Relaxed surfaces of CdSeTe (P213)

Miller indices refer to the conventional cell with roughly a = 6.9 Å. A slab's termination, or an adsorbate's site, needn't be the most stable one. Unless it was free, the lattice is the bulk crystal's, which may come from another functional.

A (100) slab (8 Cd, 8 Se and 8 Te atoms), relaxed in r2SCAN:
24
Lattice="6.9516 0 0 0 6.9516 0 0 0 26.3129" pbc="T T F"
Te 2.812 0.828 6.978
Se 0.751 4.337 7.124
Cd 0.249 6.922 8.092
Cd 3.145 3.552 8.208
Te 6.164 2.768 8.455
Se 4.242 6.237 8.479
Se 2.714 2.687 10.754
Te 0.818 6.153 10.778
Cd 3.723 0.016 11.139
Cd 6.869 3.309 11.307
Se 6.24 0.699 12.183
Te 4.192 4.202 12.207
Te 2.76 0.727 14.106
Se 0.711 4.175 14.13
Cd 0.082 6.785 15.005
Cd 3.229 3.492 15.174
Te 6.134 2.677 15.535
Se 4.238 6.163 15.559
Se 2.71 2.761 17.834
Te 0.787 6.244 17.858
Cd 3.807 0.076 18.105
Cd 6.702 3.446 18.22
Se 6.201 0.861 19.189
Te 4.139 4.304 19.335

A (210) slab (16 Cd, 16 Se and 16 Te atoms), relaxed in r2SCAN:
48
Lattice="6.9516 0 0 0 15.5443 0 0 0 26.8942" pbc="T T F"
Se 1.038 4.496 7.499
Te 3.82 13.335 7.749
Se 4.03 1.959 8.247
Te 6.231 9.631 8.237
Cd 6.457 13.577 8.223
Cd 6.471 2.869 8.763
Te 3.106 4.292 8.901
Cd 3.679 10.766 9.109
Se 0.769 11.499 9.191
Te 0.791 0.295 9.298
Se 2.668 8.132 9.376
Cd 3.717 15.265 9.932
Cd 0.079 7.928 10.427
Te 4.179 7.355 11.283
Se 6.199 15.199 11.272
Te 6.047 3.679 11.538
Se 4.24 11.41 11.714
Cd 6.881 12.446 11.822
Cd 3.157 4.587 12.077
Se 0.588 5.676 12.148
Te 2.742 13.442 12.148
Se 2.7 1.851 12.304
Te 0.728 9.687 12.621
Cd 0.136 1.605 13.399
Cd 3.612 9.276 13.495
Te 4.204 1.194 14.273
Se 6.176 9.03 14.591
Se 4.064 5.205 14.747
Te 6.218 12.984 14.746
Cd 6.632 6.294 14.818
Cd 3.405 13.979 15.072
Se 0.764 15.016 15.181
Te 2.571 7.202 15.357
Te 0.703 3.526 15.611
Se 2.723 11.226 15.622
Cd 3.555 2.953 16.468
Cd 0.241 11.16 16.962
Se 6.144 2.749 17.518
Te 4.266 10.586 17.596
Se 4.245 14.926 17.703
Cd 0.203 0.115 17.785
Te 6.582 6.589 17.994
Cd 2.996 8.012 18.132
Se 0.554 8.922 18.648
Te 2.755 1.25 18.657
Cd 2.981 12.848 18.671
Te 0.344 13.091 19.145
Se 4.514 6.385 19.395

A (201) slab (16 Cd, 16 Se and 16 Te atoms), relaxed in r2SCAN with the first 17 atoms held:
48
Lattice="6.9516 0 0 0 15.5443 0 0 0 26.6076" pbc="T T F"
Se 2.749 13.665 11.214
Se 6.224 11.206 11.611
Se 0.727 7.193 11.865
Cd 0.088 13.872 12.229
Cd 3.388 6.257 12.308
Te 6.199 5.208 12.527
Te 0.753 1.218 12.734
Te 4.229 14.326 13.2
Te 2.723 10.336 13.408
Cd 6.863 9.287 13.626
Cd 3.564 1.673 13.705
Se 4.203 8.351 14.07
Se 2.749 4.338 14.323
Se 6.224 1.88 14.72
Se 0.727 13.411 14.974
Cd 0.088 4.545 15.338
Cd 3.388 12.475 15.417
Te 2.702 13.59 7.063
Se 4.333 11.71 7.728
Se 2.716 7.673 8.029
Cd 0.092 12.649 8.024
Se 6.515 4.966 8.091
Cd 4.046 5.433 8.369
Se 0.663 1.184 8.669
Cd 0.202 7.272 9.21
Cd 3.039 15.526 9.258
Te 6.091 14.851 9.481
Te 0.764 10.422 9.648
Te 4.245 8.229 10.038
Cd 6.638 3.247 10.235
Cd 3.665 11.156 10.345
Te 2.621 4.098 10.356
Se 4.151 2.108 10.846
Te 6.188 11.399 15.522
Te 0.717 7.409 15.94
Te 4.214 5.102 16.296
Te 2.586 0.648 16.444
Cd 3.634 8.063 16.701
Cd 6.508 15.533 16.687
Se 4.134 14.324 17.313
Se 2.809 10.481 17.586
Cd 3.46 2.87 17.913
Se 6.138 8.006 17.924
Se 0.792 3.868 18.039
Cd 0.18 10.502 18.113
Te 6.137 2.007 18.81
Te 5.93 12.25 19.855
Te 3.808 10.58 19.985

A (302) slab (24 Cd, 24 Se and 24 Te atoms), relaxed in r2SCAN with the first 26 atoms held:
72
Lattice="6.9516 0 0 0 25.0644 0 0 0 25.9971" pbc="T T F"
Cd 3.564 3.978 11.046
Cd 0.088 16.266 11.095
Se 0.727 0.044 11.833
Te 2.723 12.612 11.826
Cd 6.863 11.544 11.912
Se 2.749 6.546 11.99
Te 0.753 19.071 11.955
Se 6.224 4.058 12.079
Te 4.229 16.597 12.114
Se 4.203 10.56 12.236
Te 6.199 23.056 12.243
Cd 3.388 24.125 12.157
Cd 0.088 6.626 13.023
Cd 3.564 19.403 12.974
Cd 6.863 1.904 13.84
Te 2.723 2.972 13.754
Se 0.727 15.469 13.761
Te 0.753 9.431 13.883
Se 2.749 21.971 13.918
Te 4.229 6.957 14.042
Se 6.224 19.482 14.007
Cd 3.388 14.485 14.085
Se 4.203 0.92 14.164
Te 6.199 13.416 14.171
Cd 3.564 9.762 14.902
Cd 0.088 22.05 14.951
Te 2.615 12.207 7.444
Te 0.729 14.151 7.707
Se 6.58 23.193 7.801
Te 2.708 6.895 7.941
Se 0.849 19.22 7.9
Se 2.746 0.904 8.074
Cd 4.131 23.725 8.12
Te 6.07 17.341 8.295
Se 4.305 4.953 8.483
Cd 0.073 5.894 8.759
Cd 3.279 18.319 8.758
Cd 0.276 0.286 9.193
Cd 3.994 13.54 9.386
Cd 6.819 21.167 9.656
Se 0.661 9.912 9.814
Te 2.663 22.206 9.942
Te 0.753 3.458 10.049
Se 6.52 13.759 10.022
Se 2.779 15.999 10.04
Te 4.305 1.196 10.118
Cd 3.05 8.671 10.291
Te 6.081 7.945 10.423
Se 4.278 20.27 10.361
Se 0.802 5.759 15.636
Te 2.605 18.083 15.574
Cd 6.526 17.358 15.706
Te 4.229 22.571 15.948
Te 0.829 24.832 15.879
Se 6.255 10.03 15.957
Se 3.044 12.269 15.975
Te 6.138 3.823 16.055
Se 4.137 16.116 16.183
Cd 3.344 4.862 16.341
Cd 0.518 12.489 16.611
Cd 3.752 0.678 16.804
Cd 6.755 7.71 17.239
Cd 3.548 20.134 17.238
Se 0.83 21.076 17.514
Te 2.594 8.688 17.702
Se 6.222 0.06 17.923
Cd 0.655 2.303 17.877
Se 4.325 6.808 18.097
Te 6.183 19.133 18.056
Se 3.104 2.836 18.196
Te 4.205 11.877 18.29
Te 6.091 13.821 18.553
